Relaxed structures from a DFT study of Si on N's site in GaAl7N8 (Cm)

They can include metastable forms and reference structures, such as a clean host or a free molecule. Learned potentials proposed many of the starting structures, and made any amorphous part.

A periodic cell (Al28Ga4N31Si, charge +5), relaxed in DD-RSH-CAM:
64
Lattice="-5.0094 -6.2314 -5.3961 5.0094 -6.2314 5.3961 -5.0098 -6.2314 5.3975" pbc="T T T"
Al -3.494 -6.237 -3.597
Al -5.092 -7.925 -2.613
N -4.373 -9.383 -1.797
N -4.25 -6.237 -1.84
Al -2.498 -9.375 -1.747
Si -2.343 -6.238 -1.535
N -2.016 -12.469 0.018
N -1.883 -9.384 0.049
Al 0.024 -9.373 0.045
N -6.92 -9.251 -0.011
Ga -4.97 -9.327 0.017
Al -4.987 -6.237 0.047
N -1.883 -3.09 0.049
Al 0.024 -3.103 0.045
Al -5.003 -12.469 0.056
N -6.994 -12.469 0.155
Al -2.552 -10.935 0.94
Al -7.293 -10.74 0.863
N -4.352 -7.745 0.935
N 0.702 -10.969 1.021
N -4.463 -10.927 0.976
N 0.593 -7.836 0.964
N 0.593 -4.639 0.964
N 0.702 -1.505 1.02
Al -2.534 -7.981 1.05
Al -2.534 -4.494 1.05
N -1.923 -14.025 2.723
N -1.923 -10.913 2.723
Al -5.022 -7.793 2.721
Al -4.982 -14.022 2.767
N -6.972 -13.888 2.79
N -6.972 -11.049 2.79
Al -4.982 -10.916 2.767
Al -0.083 -10.78 2.783
N -1.906 -7.795 2.766
Al -0.003 -7.773 2.757
N -1.906 -4.679 2.766
Al -0.003 -4.702 2.757
N -4.44 -15.594 3.644
Al -2.543 -15.564 3.627
N -4.391 -12.469 3.605
Al -2.485 -12.469 3.625
Al -2.543 -9.374 3.627
N -4.44 -9.344 3.644
N 0.636 -9.323 3.599
Al 2.511 -9.331 3.649
N -4.405 -6.237 3.565
Al -2.529 -6.237 3.646
Al 2.457 -6.237 3.603
N 0.558 -6.237 3.655
Ga 4.876 -6.237 5.289
Ga -4.834 -12.469 5.44
N -1.877 -12.469 5.411
N -1.911 -9.455 5.386
Ga 0.04 -9.379 5.414
Al -2.49 -13.991 6.342
N 0.658 -10.961 6.331
Al -2.49 -10.946 6.342
Al -2.286 -7.966 6.259
Al 2.457 -7.771 6.337
N 0.547 -7.779 6.373
N -1.906 -14.038 8.121
N -1.906 -10.899 8.121
Al -0.013 -10.913 8.117

A periodic cell (Al28Ga4N31Si, charge +4, net moment 1 μB), relaxed in DD-RSH-CAM:
64
Lattice="-5.0094 -6.2314 -5.3961 5.0094 -6.2314 5.3961 -5.0098 -6.2314 5.3975" pbc="T T T"
Al -3.514 -6.234 -3.651
Al -5.109 -7.916 -2.631
N -4.323 -6.239 -1.919
N -4.369 -9.366 -1.796
Al -2.491 -9.364 -1.75
Al -2.493 -3.115 -1.747
Si -2.417 -6.251 -1.577
N -2.029 -12.468 0.023
Al 0.029 -9.359 0.045
Ga -4.946 -9.307 0.026
N -6.901 -9.235 -0.009
Al -4.968 -6.237 0.03
Al 0.029 -3.114 0.045
Al -5.001 -12.469 0.062
N -1.879 -9.353 0.053
Ga -0.005 -6.233 0.146
N -1.879 -3.12 0.054
N -6.999 -12.469 0.158
Al -2.557 -10.911 0.942
Al -7.286 -10.727 0.855
N -4.313 -7.729 0.933
N 0.69 -10.963 0.992
N -4.468 -10.927 0.984
Al -2.453 -7.857 1.029
N 0.627 -7.856 0.986
Al -2.448 -4.614 1.036
N 0.631 -4.614 0.988
N 0.69 -1.509 0.992
N -1.943 -14.019 2.725
N -6.984 -13.904 2.75
N -1.944 -10.918 2.724
Al -5.002 -7.795 2.71
Al -4.993 -14.007 2.781
N -6.987 -11.045 2.758
Al -4.995 -10.933 2.784
Al -0.101 -10.789 2.765
N -1.9 -7.81 2.805
Al 0.002 -7.782 2.764
N -1.899 -4.662 2.812
Al 0.003 -4.692 2.766
N -4.442 -15.588 3.642
Al -2.545 -15.558 3.629
N -4.443 -9.35 3.642
Al -2.545 -9.378 3.626
N 0.639 -9.34 3.599
N -4.395 -6.238 3.559
Al 2.462 -6.238 3.602
N -4.434 -12.47 3.672
Al -2.521 -12.469 3.651
Al -2.515 -6.237 3.653
N 0.565 -6.238 3.662
Ga 4.858 -6.236 5.268
N -1.855 -12.468 5.414
N -1.891 -9.47 5.384
Ga 0.064 -9.397 5.423
Al -2.284 -7.981 6.249
Al -2.488 -13.982 6.345
Al -2.486 -10.954 6.344
N 0.7 -10.977 6.328
Al 2.454 -7.793 6.338
N 0.546 -7.779 6.379
N -1.891 -14.04 8.129
N -1.889 -10.901 8.128
Al 0.009 -10.912 8.105

A periodic cell (Al28Ga4N31Si, charge +3), relaxed in DD-RSH-CAM:
64
Lattice="-5.0094 -6.2314 -5.3961 5.0094 -6.2314 5.3961 -5.0098 -6.2314 5.3975" pbc="T T T"
Ga -5.002 -6.225 -5.384
Al -5.06 -7.821 -2.732
Al -2.811 -6.068 -2.103
Al -2.591 -9.452 -1.873
N -4.422 -9.359 -1.867
N -4.586 -6.202 -1.853
Si -1.553 -7.463 -0.718
N -6.908 -12.458 0.044
Al -4.998 -12.453 0.006
N -1.944 -12.422 0.003
Ga -5.057 -9.372 -0.035
N -6.968 -9.346 -0.024
N -1.883 -9.154 -0.044
N -1.894 -3.119 0.005
Al -7.5 -10.875 0.874
N -4.386 -10.902 0.899
Al -2.524 -10.926 0.925
N 0.626 -10.877 0.929
N 0.609 -4.688 0.901
N 0.634 -1.597 0.93
N 0.773 -7.876 1.018
N -4.557 -7.78 0.973
Al -2.583 -4.479 1.019
Al -2.794 -7.975 1.207
Al -4.85 -13.98 2.696
N -1.91 -14.04 2.668
N -6.903 -10.867 2.686
Al -4.97 -10.883 2.695
N -1.904 -10.81 2.668
Al -0.059 -10.816 2.667
Al 0.037 -7.786 2.721
N -1.903 -4.685 2.701
Al -0.011 -4.714 2.674
Al -5.072 -7.775 2.796
N -1.896 -7.784 2.761
N -6.887 -13.958 2.877
N -4.217 -12.402 3.449
Al -2.372 -12.432 3.545
N -4.398 -15.577 3.587
Al -2.499 -15.563 3.593
N -4.41 -9.334 3.613
N 0.618 -9.349 3.585
Al 2.501 -9.325 3.607
N -4.379 -6.225 3.581
Al -2.496 -6.218 3.636
N 0.582 -6.222 3.61
Al 2.476 -6.234 3.609
Al -2.519 -9.346 3.668
Ga -4.64 -12.559 5.332
Al -4.842 -15.555 5.42
N -1.906 -12.454 5.395
Al -0.013 -12.46 5.402
Al -4.991 -9.373 5.405
Ga -0.007 -9.34 5.397
N -1.949 -9.348 5.454
N 0.618 -10.95 6.321
Al -2.49 -10.919 6.312
Al -2.507 -7.781 6.27
N 0.616 -7.757 6.301
Al 2.506 -7.758 6.282
Al -2.391 -14.032 6.354
N -1.896 -10.923 8.103
Al 0.003 -10.916 8.123
N -1.904 -14.005 8.169

A periodic cell (Al28Ga4N31Si, charge +2, net moment 3 μB), relaxed in DD-RSH-CAM:
64
Lattice="-5.0094 -6.2314 -5.3961 5.0094 -6.2314 5.3961 -5.0098 -6.2314 5.3975" pbc="T T T"
Al -5.037 -7.83 -2.724
Al -2.681 -6.231 -2.228
N -4.388 -9.343 -1.841
Al -2.505 -9.34 -1.799
N -4.491 -6.231 -1.84
Al -2.505 -3.122 -1.799
Ga -5.03 -9.378 -0.028
N -1.909 -9.396 0.009
N -6.954 -9.331 -0.004
Al 0.006 -9.345 0.006
Al -5.003 -6.231 0.006
Si -1.818 -6.231 -0.021
N -1.909 -3.066 0.008
Al 0.006 -3.117 0.006
Al -7.52 -10.88 0.838
Al -2.515 -10.959 0.891
N -4.4 -10.939 0.912
N 0.615 -10.874 0.912
N 0.683 -7.862 0.95
N -4.459 -7.784 0.945
N 0.683 -4.6 0.95
N 0.615 -1.588 0.912
Al -2.659 -8.132 1.113
Al -2.659 -4.33 1.113
N -6.915 -14.041 2.637
N -6.915 -10.884 2.637
Al -5.005 -14.015 2.686
N -1.906 -14.041 2.678
Al -5.006 -10.91 2.686
N -1.906 -10.884 2.678
Al -0.028 -10.863 2.672
Al 0.007 -7.792 2.707
Al 0.007 -4.671 2.707
Al -5.039 -7.785 2.751
N -1.907 -7.834 2.759
N -1.907 -4.628 2.759
N -4.312 -12.463 3.501
Al -2.41 -12.462 3.538
N -4.43 -15.563 3.602
Al -2.531 -15.533 3.641
N -4.43 -9.362 3.602
Al -2.531 -9.392 3.641
N 0.621 -9.351 3.555
N -4.387 -6.231 3.56
Al -2.503 -6.231 3.595
N 0.572 -6.231 3.591
Al 2.477 -6.231 3.6
Ga -4.451 -12.463 5.393
N -1.941 -12.462 5.403
N -1.945 -9.363 5.392
Ga -0.021 -9.315 5.368
N -1.916 -6.231 5.392
Al -0.01 -6.231 5.392
N 3.062 -6.231 5.381
Al -2.51 -7.813 6.234
N 0.55 -10.91 6.341
N 0.61 -7.755 6.308
Al 2.494 -7.734 6.287
Al -2.427 -14.057 6.355
Al -2.427 -10.868 6.355
N -1.903 -14.019 8.138
N -1.903 -10.906 8.138
Al -0.03 -10.908 8.148
Ga -0.002 -12.462 10.79

A periodic cell (Al28Ga4N31Si, charge +1, net moment 2 μB), relaxed in DD-RSH-CAM:
64
Lattice="-5.0094 -6.2314 -5.3961 5.0094 -6.2314 5.3961 -5.0098 -6.2314 5.3975" pbc="T T T"
Al -5.015 -7.82 -2.724
Al -2.588 -6.23 -2.181
N -4.382 -9.341 -1.843
Al -2.499 -9.326 -1.798
N -4.452 -6.231 -1.845
Al -2.499 -3.136 -1.798
Ga -5.033 -9.372 -0.026
N -1.92 -9.373 0.022
N -6.961 -9.317 -0.003
Al -0.006 -9.328 0.01
Al -4.975 -6.231 0.012
Si -1.877 -6.232 -0.021
N -1.919 -3.089 0.022
Al -0.006 -3.133 0.01
Al -7.524 -10.874 0.828
N -4.395 -10.939 0.9
Al -2.511 -10.944 0.896
N 0.609 -10.867 0.899
N 0.677 -7.845 0.943
N 0.677 -4.617 0.943
N 0.609 -1.595 0.9
N -4.48 -7.799 0.961
Al -2.653 -8.06 1.136
Al -2.653 -4.402 1.135
N -6.906 -14.061 2.595
N -6.906 -10.863 2.594
Al -5.004 -14.012 2.673
N -1.887 -14.037 2.678
Al -5.004 -10.913 2.673
N -1.887 -10.888 2.678
Al -0.006 -10.873 2.672
Al 0 -7.793 2.704
Al 0 -4.669 2.705
N -1.907 -7.855 2.806
Al -5.05 -7.793 2.754
N -1.907 -4.608 2.805
N -4.268 -12.463 3.457
Al -2.396 -12.463 3.541
N -4.436 -15.554 3.605
Al -2.53 -15.52 3.644
N -4.436 -9.371 3.605
Al -2.531 -9.405 3.645
N 0.627 -9.353 3.554
N -4.391 -6.231 3.556
Al -2.499 -6.231 3.594
N 0.568 -6.231 3.591
Al 2.469 -6.231 3.608
Ga -4.557 -12.462 5.334
N -1.91 -12.462 5.401
N -1.952 -9.376 5.394
Ga -0.024 -9.321 5.371
N -1.919 -6.231 5.391
Al -0.013 -6.231 5.39
N 3.058 -6.231 5.388
Al -2.514 -7.82 6.225
Al -2.434 -14.037 6.35
N 0.614 -7.754 6.296
Al 2.499 -7.749 6.292
Al -2.434 -10.888 6.35
N 0.53 -10.895 6.357
N -1.914 -14.016 8.146
N -1.914 -10.909 8.147
Al -0.04 -10.901 8.149
Ga -0.004 -12.462 10.788

A periodic cell (Al28Ga4N31Si, charge -1), relaxed in DD-RSH-CAM:
64
Lattice="-5.0094 -6.2314 -5.3961 5.0094 -6.2314 5.3961 -5.0098 -6.2314 5.3975" pbc="T T T"
Al -5.031 -7.817 -2.733
Al -2.624 -6.231 -2.108
N -4.517 -6.231 -1.901
N -4.38 -9.334 -1.837
Al -2.489 -9.316 -1.786
Al -2.489 -3.146 -1.786
N -1.912 -9.451 0.024
Ga -5.034 -9.378 -0.018
N -6.958 -9.324 -0.016
Al -0.007 -9.313 0.021
Al -4.861 -6.231 0.01
Si -1.936 -6.231 -0.02
Al -0.007 -3.149 0.021
N -1.912 -3.012 0.024
Al -7.526 -10.876 0.826
N -4.408 -10.955 0.909
Al -2.522 -10.956 0.907
N 0.607 -10.869 0.891
N 0.607 -1.593 0.891
Al -2.608 -8.029 1.049
N 0.737 -7.868 0.963
N -4.489 -7.839 0.98
N 0.737 -4.594 0.963
Al -2.608 -4.433 1.049
N -6.913 -14.058 2.576
N -6.913 -10.867 2.576
Al -5.014 -13.988 2.697
N -1.901 -14.035 2.684
Al -5.014 -10.937 2.697
N -1.901 -10.89 2.684
Al -0.021 -10.876 2.663
Al -5.042 -7.805 2.75
Al 0.007 -7.802 2.687
Al 0.007 -4.66 2.687
N -1.903 -7.871 2.792
N -1.903 -4.591 2.792
N -4.257 -12.462 3.494
Al -2.488 -6.231 3.549
N -4.442 -15.545 3.614
Al -2.537 -15.525 3.632
Al -2.394 -12.462 3.591
N -4.442 -9.38 3.614
Al -2.538 -9.4 3.632
N 0.629 -9.359 3.559
N -4.388 -6.231 3.551
N 0.569 -6.231 3.59
Al 2.476 -6.231 3.609
Ga -4.745 -12.462 5.397
N -1.834 -12.462 5.415
N -1.949 -9.369 5.38
Ga -0.025 -9.315 5.378
N -1.927 -6.231 5.365
Al -0.024 -6.231 5.386
N 3.053 -6.231 5.394
Al -2.517 -7.817 6.222
Al -2.411 -14.024 6.341
Al -2.411 -10.901 6.341
N 0.601 -7.739 6.305
Al 2.487 -7.738 6.303
N 0.521 -10.854 6.376
Al -0.032 -10.888 8.146
N -1.904 -14.016 8.154
N -1.904 -10.909 8.154
Ga -0.008 -12.462 10.784

A periodic cell (Al28Ga4N31Si, net moment 1 μB), relaxed in DD-RSH-CAM:
64
Lattice="-5.0094 -6.2314 -5.3961 5.0094 -6.2314 5.3961 -5.0098 -6.2314 5.3975" pbc="T T T"
Al -5.036 -7.821 -2.736
Al -2.649 -6.23 -2.154
N -4.525 -6.23 -1.897
N -4.382 -9.333 -1.838
Al -2.496 -9.315 -1.797
Al -2.496 -3.145 -1.797
Si -1.887 -6.23 -0.067
Ga -5.032 -9.373 -0.021
N -1.916 -9.367 0.027
N -6.955 -9.322 -0.01
Al 0.003 -9.309 0.018
Al -4.92 -6.23 -0.003
Al 0.003 -3.15 0.018
N -1.916 -3.092 0.027
Al -7.525 -10.872 0.831
N -4.401 -10.943 0.904
Al -2.517 -10.935 0.9
N 0.605 -10.864 0.891
N 0.605 -1.596 0.891
N 0.729 -7.863 0.963
N -4.486 -7.812 0.973
N 0.729 -4.597 0.964
Al -2.645 -8.018 1.117
Al -2.645 -4.442 1.117
N -6.913 -14.055 2.587
N -6.913 -10.868 2.588
Al -5.007 -13.992 2.69
N -1.902 -14.044 2.676
Al -5.007 -10.931 2.69
N -1.902 -10.878 2.676
Al -0.027 -10.87 2.66
Al 0.013 -7.796 2.696
Al 0.013 -4.664 2.696
N -1.902 -7.853 2.801
Al -5.048 -7.797 2.757
N -1.902 -4.607 2.802
N -4.254 -12.461 3.482
N -4.439 -15.549 3.61
Al -2.535 -15.524 3.639
Al -2.394 -12.461 3.567
N -4.439 -9.374 3.61
Al -2.535 -9.399 3.639
N 0.627 -9.358 3.558
N -4.386 -6.23 3.557
Al -2.491 -6.23 3.586
N 0.571 -6.23 3.594
Al 2.474 -6.23 3.61
Ga -4.676 -12.461 5.387
N -1.86 -12.461 5.408
N -1.945 -9.369 5.386
Ga -0.023 -9.319 5.375
N -1.922 -6.23 5.385
Al -0.016 -6.23 5.391
N 3.054 -6.23 5.395
Ga 5.004 -6.23 5.391
Al -2.515 -7.819 6.227
Al -2.416 -14.027 6.345
Al -2.416 -10.895 6.345
Al 2.492 -7.756 6.296
N 0.609 -7.748 6.3
N 0.524 -10.879 6.369
N -1.907 -14.016 8.158
N -1.907 -10.907 8.158
Al -0.038 -10.894 8.153
